Relaxed structures: Fm-3m Li2S(110) on P-4m2 InGaP2(112) [zincblende (110)]

2 cells of Li2S(110) on 1 of InGaP2(112), with [001] along [1-10]; the film is strained by +0.2% and −0.4% in the plane and +0.1% along its normal. The learned potential PET-MAD placed the film on the substrate, for up to three pairs of terminations. DFT then relaxed up to 6 Å on each side of the interface, with the rest of the substrate held and the rest of the film rigid, and the same atoms of each slab alone.

The interface (11 Ga, 11 In, 36 Li, 22 P and 18 S atoms), relaxed in r2SCAN+rVV10:
98
Lattice="5.6352 0 0 0 8.0219 0 0 0 51.84" pbc="T T F"
P 4.179 1.657 6.748
P 3.953 5.893 6.903
In 5.257 3.819 7.411
Ga 5.234 7.747 7.476
In 2.818 1.778 8.924
Ga 2.808 5.791 9
P 1.402 7.706 8.967
P 1.413 3.874 9.144
P 4.22 5.732 10.947
P 4.183 1.892 11.097
Ga 5.616 3.798 11.068
In 5.619 7.838 11.072
Ga 2.818 1.822 13.047
P 1.409 3.742 12.963
In 2.818 5.833 13.047
P 1.409 7.925 13.132
P 4.226 1.762 14.968
In 0 3.854 15.053
P 4.226 5.945 15.138
Ga 0 7.865 15.053
P 1.409 7.805 16.973
In 2.818 1.875 17.058
P 1.409 3.966 17.143
Ga 2.818 5.886 17.058
P 4.226 5.826 18.978
P 4.226 1.987 19.148
Ga 0 3.906 19.063
In 0 7.917 19.063
P 1.409 3.846 20.984
Ga 2.818 1.927 21.069
In 2.818 5.938 21.069
P 1.409 0.007 21.154
P 4.221 1.856 22.986
In 5.633 3.946 23.074
Ga 5.632 7.961 23.06
P 4.231 6.042 23.159
P 1.425 7.881 24.968
In 2.804 1.969 25.073
Ga 2.833 5.974 25.081
P 1.417 4.073 25.166
In 5.487 7.966 26.908
Ga 5.504 4.022 26.951
P 4.059 5.889 27.098
P 4.191 2.086 27.16
Li 2.509 2.001 29.001
Li 2.479 5.979 29.019
S 1.005 4.003 29.133
S 1.068 7.989 29.23
Li 5.34 1.976 29.317
Li 5.293 6 29.282
S 3.829 1.987 31.187
Li 2.435 3.99 31.151
Li 5.22 3.994 31.177
S 3.828 5.99 31.184
Li 2.458 7.998 31.183
Li 5.236 7.994 31.2
Li 2.427 1.985 33.177
Li 5.245 1.985 33.178
S 1.019 3.988 33.167
Li 2.426 5.99 33.176
Li 5.245 5.991 33.178
S 1.021 7.999 33.185
S 3.837 1.982 35.186
Li 2.428 3.988 35.186
Li 5.246 3.988 35.186
S 3.837 5.993 35.186
Li 2.428 7.999 35.186
Li 5.246 7.999 35.186
Li 2.428 1.982 37.189
Li 5.246 1.982 37.189
S 1.02 3.988 37.189
Li 2.428 5.993 37.189
Li 5.246 5.993 37.189
S 1.02 7.999 37.189
S 3.837 1.982 39.193
Li 2.428 3.988 39.193
Li 5.246 3.988 39.193
S 3.837 5.993 39.193
Li 2.428 7.999 39.193
Li 5.246 7.999 39.193
Li 2.424 1.983 41.185
Li 5.249 1.982 41.185
S 1.019 3.988 41.168
Li 2.424 5.994 41.185
Li 5.249 5.993 41.185
S 1.019 7.999 41.168
S 3.834 1.982 43.214
Li 2.405 3.987 43.177
Li 5.256 3.987 43.173
S 3.834 5.993 43.214
Li 2.405 7.998 43.177
Li 5.256 7.998 43.173
Li 2.274 1.983 45.078
Li 5.391 1.984 45.077
S 1.015 3.987 45.149
Li 2.274 5.994 45.078
Li 5.391 5.995 45.077
S 1.015 7.998 45.149

The strained slab of Fm-3m Li2S(110) alone (36 Li and 18 S atoms), relaxed in r2SCAN+rVV10:
54
Lattice="5.6352 0 0 0 8.0219 0 0 0 30.24" pbc="T T F"
Li 2.279 1.981 7.232
Li 5.396 1.983 7.232
S 1.021 3.986 7.16
Li 2.279 5.992 7.232
Li 5.396 5.994 7.232
S 1.021 7.997 7.16
S 3.84 1.981 9.095
Li 2.413 3.986 9.133
Li 5.264 3.986 9.136
S 3.84 5.992 9.095
Li 2.413 7.997 9.133
Li 5.264 7.997 9.136
Li 2.428 1.981 11.124
Li 5.253 1.982 11.124
S 1.024 3.987 11.142
Li 2.428 5.992 11.124
Li 5.253 5.992 11.124
S 1.024 7.998 11.142
S 3.842 1.981 13.116
Li 2.433 3.987 13.116
Li 5.251 3.987 13.116
S 3.842 5.992 13.116
Li 2.433 7.997 13.116
Li 5.251 7.997 13.116
Li 2.433 1.981 15.12
Li 5.251 1.981 15.12
S 1.025 3.987 15.12
Li 2.433 5.992 15.12
Li 5.251 5.992 15.12
S 1.025 7.997 15.12
S 3.842 1.981 17.124
Li 2.433 3.987 17.124
Li 5.251 3.987 17.124
S 3.842 5.992 17.124
Li 2.433 7.997 17.124
Li 5.251 7.997 17.124
Li 2.429 1.982 19.116
Li 5.254 1.981 19.116
S 1.024 3.987 19.098
Li 2.429 5.992 19.116
Li 5.254 5.992 19.116
S 1.024 7.998 19.098
S 3.839 1.981 21.145
Li 2.41 3.986 21.108
Li 5.261 3.986 21.104
S 3.839 5.992 21.145
Li 2.41 7.997 21.108
Li 5.261 7.997 21.104
Li 2.279 1.981 23.008
Li 5.396 1.983 23.008
Li 2.279 5.992 23.008
Li 5.396 5.994 23.008
S 1.02 3.986 23.08
S 1.02 7.997 23.08
